Crystal record: ScZr3Ru4 (R-3m)

The starting structure is a guess, made by putting other elements into another crystal's structure, and relaxing or resizing it with learned potentials.

Our DFT code relaxed the cell in r2SCAN, with our DFT code's soft PAW datasets, plane waves to 500 eV, Gaussian smearing of 0.1 eV. That geometry also served for the hybrid HSE06 (our DFT code). A copy was also relaxed with PBEsol (our DFT code) and the machine-learned potential MACE-MPA-0.

Computing times, on virtual CPUs of a shared AMD EPYC server
Method | k-points | One run
r2SCAN (our DFT code) | 10×10×10 | 77 s on 1 CPU
r2SCAN (VASP) | 10×10×10 | not given
PBEsol (our DFT code) | 10×10×10 | 53 s on 1 CPU
r2SCAN+SOC (our DFT code) | 10×10×10 | 1.8 min on 2 CPUs
HSE06 (our DFT code) | 10×10×10 | 46 s on 16 CPUs
HSEsol (our DFT code) | 10×10×10 | 1.7 min on 16 CPUs
MACE-MPA-0 | n/a | under 1 s on 1 CPU
One run is the wall time to compute the 8-atom cell from scratch, at fixed geometry with those k-points, plus any analysis of its bands, orbitals and charges, which differs between methods.

HSE06 tends to make a metal's bands too wide and its moments too large, so a GGA is often nearer to measurement. The density of states is a broadened average over interpolated bands, and can be 20% or more from the value at the Fermi level itself.

Property | r2SCAN | HSE06 | PBEsol | MACE-MPA-0
Formation energy (eV/atom) | −0.748 | n/a | −0.653 | −0.668
Volume per atom (Å³) | 17.07 | n/a | 16.64 | 17.34
Bulk modulus (GPa) | n/a | n/a | 190 | 179
Density of states at E_F (states/eV per atom) | 0.28 | 0.21 | 0.30 | n/a
Shear modulus (GPa) | n/a | n/a | 88 | 84
Debye temperature from elasticity (K) | n/a | n/a | 407 | 401
Highest phonon at Γ (cm⁻¹) | n/a | n/a | 258 | 244

It has no band gap in r2SCAN, and the states at the Fermi level are mainly Ru d and Zr d. It has none in HSE06 or HSEsol either.

At 0 K, PBEsol finds no imaginary vibration at the zone centre.

data_ScZr3Ru4
_symmetry_space_group_name_H-M 'R-3m'
_symmetry_Int_Tables_number 166
_cell_length_a 4.588
_cell_length_b 4.588
_cell_length_c 22.474
_cell_angle_alpha 90
_cell_angle_beta 90
_cell_angle_gamma 120
loop_
_atom_site_label
_atom_site_fract_x
_atom_site_fract_y
_atom_site_fract_z
Sc1 0 0 0
Zr1 0 0 0.5
Zr2 0 0 0.2518
Ru1 0 0 0.1258
Ru2 0 0 0.3759